Relaxed structures: GaAs0.6875Sb0.3125/In0.375Ga0.625As on In0.25Al0.75As(001)

Each layer is strained to the substrate's lattice, and an alloy is one quasirandom cell.

Bulk In0.375Ga0.625As, strained in its (001) plane (In0.375Ga0.625As), relaxed in r2SCAN+rVV10:
{"group": "Pm", "cell": {"a": 8.161, "b": 8.161, "c": 11.721, "beta": 90.0}, "sites": [["As", "1a", 0.2491, 0, 0.4378], ["As", "1a", 0.263, 0, 0.9327], ["As", "1a", 0.738, 0, 0.9286], ["As", "1a", 0.7493, 0, 0.4216], ["As", "1b", 0.2501, 0.5, 0.9418], ["As", "1b", 0.2626, 0.5, 0.4482], ["As", "1b", 0.7366, 0.5, 0.432], ["As", "1b", 0.75, 0.5, 0.9378], ["As", "2c", 0.5024, 0.2624, 0.6948], ["As", "2c", 0.5106, 0.2499, 0.1756], ["As", "2c", 0.9888, 0.263, 0.1854], ["As", "2c", 0.9989, 0.25, 0.7045], ["Ga", "1a", 0.5045, 0, 0.057], ["Ga", "1b", 0.504, 0.5, 0.0581], ["Ga", "1b", 0.5049, 0.5, 0.5673], ["Ga", "1b", 0.9958, 0.5, 0.0591], ["Ga", "2c", 0.2547, 0.2542, 0.8173], ["Ga", "2c", 0.745, 0.2543, 0.3069], ["Ga", "2c", 0.7464, 0.2542, 0.8169], ["In", "1a", 0.5054, 0, 0.5664], ["In", "1a", 0.9935, 0, 0.5668], ["In", "1a", 0.9969, 0, 0.0584], ["In", "1b", 0.9943, 0.5, 0.5671], ["In", "2c", 0.2542, 0.2549, 0.3082]]}

A superlattice of the two layers (42 As, 39 Ga, 9 In and 6 Sb atoms), relaxed in r2SCAN:
96
Lattice="8.1614 0 0 0 8.1614 0 0 0 35.0273" pbc="T T T"
Ga 0.081 8.116 0.703
Ga 3.997 8.11 0.708
Ga 0.005 4.123 0.813
Ga 4.076 4.124 0.842
As 2.036 4.111 2.234
As 6.125 4.112 2.242
As 2.041 8.126 2.172
Sb 6.119 8.124 2.21
Ga 2.037 2.017 3.572
Ga 2.045 6.14 3.639
Ga 6.121 2.117 3.675
Ga 6.116 6.037 3.751
As 0.031 2.035 5.024
As 4.047 2.036 5.025
As 0.034 6.124 5.068
As 4.047 6.12 5.105
Ga 3.978 4.046 6.441
Ga 0.095 4.07 6.407
Ga 0.008 0.008 6.463
Ga 4.074 0.03 6.494
As 2.022 0.021 7.895
As 6.143 0.033 7.894
As 2.018 4.052 7.893
Sb 6.135 4.062 7.916
Ga 2.034 6.107 9.243
Ga 1.961 2.048 9.336
Ga 6.224 1.944 9.445
Ga 6.123 6.235 9.355
As 0.048 2.036 10.895
Sb 4.055 2.022 10.89
Sb 0.036 6.126 10.9
Sb 4.041 6.129 10.897
Ga 0.119 0.098 12.39
Ga 0.004 3.986 12.427
Ga 3.948 0.005 12.49
Ga 4.085 4.063 12.486
Sb 6.139 0.028 13.89
As 2.041 4.047 13.862
As 6.125 4.039 13.868
As 2.008 0.031 13.953
Ga 6.131 6.013 15.317
Ga 2.029 6.086 15.265
Ga 2.052 2.075 15.358
Ga 6.104 2.136 15.419
As 0.013 6.02 16.667
As 4.069 6.097 16.685
As 0.012 2.149 16.758
As 4.065 2.057 16.818
Ga 4.08 8.105 18.149
Ga 0.021 4.127 18.194
Ga 4.061 4.13 18.171
In 8.158 8.127 18.206
As 2.049 4.177 19.589
As 6.113 4.178 19.552
As 2.161 8.06 19.667
As 5.997 8.062 19.667
In 2.089 2.065 21.122
In 6.072 2.078 21.109
Ga 2.08 6.089 21.121
Ga 6.08 6.081 21.108
As 8.158 6.119 22.46
As 8.158 2.03 22.635
As 4.083 6.015 22.59
As 4.084 2.141 22.772
In -0.001 4.12 24.157
Ga 4.081 4.119 24.175
In 4.082 8.116 24.177
In 8.159 8.111 24.168
As 2.141 4.101 25.674
As 6.02 4.101 25.674
As 2.04 8.155 25.791
As 6.121 8.156 25.791
Ga 2.076 2.081 27.122
Ga 6.085 2.08 27.119
Ga 2.076 6.093 27.116
Ga 6.085 6.095 27.112
As 8.158 6.022 28.426
As 8.158 2.153 28.472
As 4.084 6.125 28.545
As 4.083 2.041 28.594
Ga 8.152 4.119 29.941
In 0.002 8.14 29.94
Ga 4.089 4.115 29.962
Ga 4.08 8.128 29.986
As 2.035 4.172 31.323
As 6.125 4.167 31.365
As 2.125 8.073 31.455
As 6.038 8.073 31.455
In 2.058 2.091 32.886
In 6.102 2.064 32.922
Ga 2.053 6.071 32.875
Ga 6.108 6.095 32.902
As 0.016 6.092 34.3
As 4.064 6.072 34.325
As 0.017 2.066 34.487
As 4.063 2.076 34.522
